Relaxed structures: Ti2SiAsTe2

One point defect at a time was put into a sheet of Ti2SiAsTe2: Si vacancy; As-on-Ti antisite; Te vacancy. The perfect cell has 24 atoms. Its lattice was held, and the atoms relaxed.

A sheet of Ti2SiAsTe2, relaxed in r2SCAN:
24
Lattice="7.2015 0 0 0 7.2015 0 0 0 19.6407" pbc="T T F"
Te 0 1.8 6.528
Te 3.601 1.8 6.528
Te 0 5.401 6.528
Te 3.601 5.401 6.528
Ti 1.8 0 7.865
Ti 5.401 0 7.865
Ti 1.8 3.601 7.865
Ti 5.401 3.601 7.865
Si 0 0 9.82
Si 3.601 0 9.82
As 1.8 1.8 9.82
As 5.401 1.8 9.82
Si 0 3.601 9.82
Si 3.601 3.601 9.82
As 1.8 5.401 9.82
As 5.401 5.401 9.82
Ti 0 1.8 11.776
Ti 3.601 1.8 11.776
Ti 0 5.401 11.776
Ti 3.601 5.401 11.776
Te 1.8 0 13.112
Te 5.401 0 13.112
Te 1.8 3.601 13.112
Te 5.401 3.601 13.112

A sheet of Ti2SiAsTe2, relaxed in PBEsol:
24
Lattice="7.1302 0 0 0 7.1302 0 0 0 19.6407" pbc="T T F"
Te 0 1.783 6.56
Te 3.565 1.783 6.56
Te 0 5.348 6.56
Te 3.565 5.348 6.56
Ti 1.783 0 7.875
Ti 5.348 0 7.875
Ti 1.783 3.565 7.875
Ti 5.348 3.565 7.875
Si 0 0 9.82
Si 3.565 0 9.82
As 1.783 1.783 9.82
As 5.348 1.783 9.82
Si 0 3.565 9.82
Si 3.565 3.565 9.82
As 1.783 5.348 9.82
As 5.348 5.348 9.82
Ti 0 1.783 11.766
Ti 3.565 1.783 11.766
Ti 0 5.348 11.766
Ti 3.565 5.348 11.766
Te 1.783 0 13.08
Te 5.348 0 13.08
Te 1.783 3.565 13.08
Te 5.348 3.565 13.08

A neutral Si vacancy in a sheet of Ti2SiAsTe2, 24-atom cell, relaxed in r2SCAN:
23
Lattice="7.2015 0 0 0 7.2015 0 0 0 19.6407" pbc="T T F"
Te 3.601 1.816 6.505
Te 3.601 5.386 6.505
Te 0 1.745 6.614
Te 0 5.457 6.614
Ti 1.889 0 7.87
Ti 5.313 0 7.87
Ti 1.807 3.601 7.865
Ti 5.395 3.601 7.865
Si 3.601 0 9.843
As 1.77 1.77 9.82
As 5.431 1.77 9.82
Si 0 3.601 9.798
Si 3.601 3.601 9.82
As 1.77 5.431 9.82
As 5.431 5.431 9.82
Ti 3.601 1.807 11.776
Ti 0 1.889 11.77
Ti 0 5.313 11.77
Ti 3.601 5.395 11.776
Te 1.745 0 13.027
Te 5.457 0 13.027
Te 1.816 3.601 13.136
Te 5.386 3.601 13.136

A neutral Si vacancy in a sheet of Ti2SiAsTe2, 24-atom cell, relaxed in PBEsol:
23
Lattice="7.1302 0 0 0 7.1302 0 0 0 19.6407" pbc="T T F"
Te 3.565 1.796 6.54
Te 3.565 5.334 6.54
Te 0 1.731 6.649
Te 0 5.4 6.649
Ti 1.858 0 7.883
Ti 5.273 0 7.883
Ti 1.792 3.565 7.871
Ti 5.338 3.565 7.871
Si 3.565 0 9.847
As 1.747 1.747 9.82
As 5.383 1.747 9.82
Si 0 3.565 9.794
Si 3.565 3.565 9.82
As 1.747 5.383 9.82
As 5.383 5.383 9.82
Ti 3.565 1.792 11.769
Ti 0 1.858 11.757
Ti 0 5.273 11.757
Ti 3.565 5.338 11.769
Te 1.731 0 12.992
Te 5.4 0 12.992
Te 1.796 3.565 13.1
Te 5.334 3.565 13.1

A neutral As-on-Ti antisite in a sheet of Ti2SiAsTe2, 24-atom cell, relaxed in r2SCAN:
24
Lattice="7.2015 0 0 0 7.2015 0 0 0 19.6407" pbc="T T F"
Te 3.587 1.744 6.496
Te 7.187 1.741 6.525
Te 3.587 5.349 6.521
Te 7.187 5.329 6.523
Ti 1.809 3.533 7.859
Ti 5.364 3.533 7.859
Ti 1.778 7.145 7.854
Ti 5.396 7.145 7.854
Si 7.187 3.639 9.72
As 1.809 1.74 9.817
As 5.365 1.74 9.817
Si 3.587 3.557 9.827
As 1.792 5.366 9.809
As 5.382 5.366 9.809
Si 3.587 7.193 9.797
Si 7.187 7.174 9.833
Ti 3.587 1.768 11.802
Ti 3.587 5.423 11.829
Ti 7.187 5.46 11.775
As 7.187 2.583 11.915
Te 1.849 7.138 13.09
Te 5.324 7.138 13.09
Te 1.95 3.669 13.312
Te 5.224 3.669 13.312

A neutral As-on-Ti antisite in a sheet of Ti2SiAsTe2, 24-atom cell, relaxed in PBEsol:
24
Lattice="7.1302 0 0 0 7.1302 0 0 0 19.6407" pbc="T T F"
Te 3.551 1.729 6.539
Te 7.116 1.736 6.563
Te 3.551 5.315 6.56
Te 7.116 5.292 6.566
Ti 1.794 3.509 7.866
Ti 5.308 3.509 7.866
Ti 1.754 7.087 7.882
Ti 5.348 7.087 7.882
Si 7.116 3.594 9.703
As 1.796 1.739 9.816
As 5.306 1.739 9.816
Si 3.551 3.532 9.819
As 1.773 5.316 9.812
As 5.33 5.316 9.812
Si 3.551 7.12 9.809
Si 7.116 7.1 9.873
Ti 3.551 1.763 11.788
Ti 7.116 5.344 11.773
Ti 3.551 5.355 11.806
As 7.116 2.439 11.871
Te 1.818 7.07 13.04
Te 5.284 7.07 13.04
Te 1.915 3.653 13.272
Te 5.187 3.653 13.272

A neutral Te vacancy in a sheet of Ti2SiAsTe2, 24-atom cell, relaxed in r2SCAN:
23
Lattice="7.2015 0 0 0 7.2015 0 0 0 19.6407" pbc="T T F"
Te 0.005 1.795 6.532
Te 3.596 1.795 6.532
Te 0.005 5.406 6.532
Te 3.596 5.406 6.532
Ti 5.401 3.601 7.819
Ti 1.8 0 7.899
Ti 5.401 0 7.861
Ti 1.8 3.601 7.86
As 5.401 1.811 9.794
Si 3.604 3.601 9.79
Si 7.198 3.601 9.79
As 5.401 5.39 9.794
Si 0.013 0 9.866
Si 3.587 0 9.866
As 1.8 1.792 9.861
As 1.8 5.41 9.861
Ti 3.681 1.879 11.738
Ti 7.121 1.879 11.738
Ti 3.681 5.322 11.738
Ti 7.121 5.322 11.738
Te 5.401 0 13.099
Te 1.8 3.601 13.098
Te 5.401 3.601 13.189

A neutral Te vacancy in a sheet of Ti2SiAsTe2, 24-atom cell, relaxed in PBEsol:
23
Lattice="7.1302 0 0 0 7.1302 0 0 0 19.6407" pbc="T T F"
Te 0.005 1.777 6.565
Te 3.56 1.777 6.565
Te 0.005 5.353 6.565
Te 3.56 5.353 6.565
Ti 5.348 3.565 7.836
Ti 1.783 0 7.901
Ti 5.348 0 7.871
Ti 1.783 3.565 7.869
As 5.348 1.793 9.798
Si 3.567 3.565 9.794
Si 7.128 3.565 9.794
As 5.348 5.338 9.798
Si 0.01 0 9.857
Si 3.555 0 9.857
As 1.783 1.775 9.854
As 1.783 5.356 9.854
Ti 3.632 1.848 11.733
Ti 7.063 1.848 11.733
Ti 3.632 5.282 11.733
Ti 7.063 5.282 11.733
Te 5.348 0 13.052
Te 1.783 3.565 13.052
Te 5.348 3.565 13.15
